Relaxed crystal structures

Al2SiS (I-42d), relaxed in r2SCAN:
{"group": "I-42d", "cell": {"a": 5.54, "c": 11.246}, "sites": [["Al", "8d", 0.2471, 0.25, 0.125], ["Si", "4a", 0, 0, 0], ["S", "4b", 0, 0, 0.5]]}

Al2SiTe (I-42d), relaxed in r2SCAN:
{"group": "I-42d", "cell": {"a": 5.958, "c": 11.893}, "sites": [["Al", "8d", 0.2042, 0.25, 0.125], ["Si", "4a", 0, 0, 0], ["Te", "4b", 0, 0, 0.5]]}

LiAgAl2Se4 (I-4), relaxed in r2SCAN:
{"group": "I-4", "cell": {"a": 5.94, "c": 10.829}, "sites": [["Li", "2a", 0, 0, 0], ["Ag", "2c", 0, 0.5, 0.25], ["Al", "2b", 0, 0, 0.5], ["Al", "2d", 0, 0.5, 0.75], ["Se", "8g", 0.2189, 0.2571, 0.6209]]}

Ag2Al2Te3S (C2), relaxed in r2SCAN:
{"group": "C2", "cell": {"a": 12.979, "b": 6.284, "c": 6.153, "beta": 116.62}, "sites": [["Ag", "4c", 0.1137, 0, 0.8362], ["Al", "4c", 0.1176, 0.4635, 0.385], ["Te", "2a", 0, 0.7, 0], ["Te", "4c", 0.2482, 0.2207, 0.2667], ["S", "2b", 0, 0.2737, 0.5]]}

CdAlSbTe (R3m), relaxed in r2SCAN:
{"group": "R3m", "cell": {"a": 4.466, "c": 22.292}, "sites": [["Cd", "3a", 0, 0, 0], ["Al", "3a", 0, 0, 0.4946], ["Sb", "3a", 0, 0, 0.1251], ["Te", "3a", 0, 0, 0.614]]}

CdAlSbTe (Pmn21), relaxed in r2SCAN:
{"group": "Pmn2_1", "cell": {"a": 4.455, "b": 9.034, "c": 6.385}, "sites": [["Cd", "2a", 0, 0.1484, 0], ["Al", "2a", 0, 0.6151, -0.0079], ["Sb", "2a", 0, 0.3881, 0.7255], ["Te", "2a", 0, 0.8685, 0.7788]]}

CuAlSeS (I212121), relaxed in r2SCAN:
{"group": "I2_12_12_1", "cell": {"a": 5.437, "b": 5.431, "c": 10.765}, "sites": [["Cu", "4c", 0, 0.25, 0.1392], ["Al", "4c", 0, 0.25, 0.6299], ["Se", "4b", 0.25, 0.4983, 0], ["S", "4a", 0.2614, 0, 0.25]]}
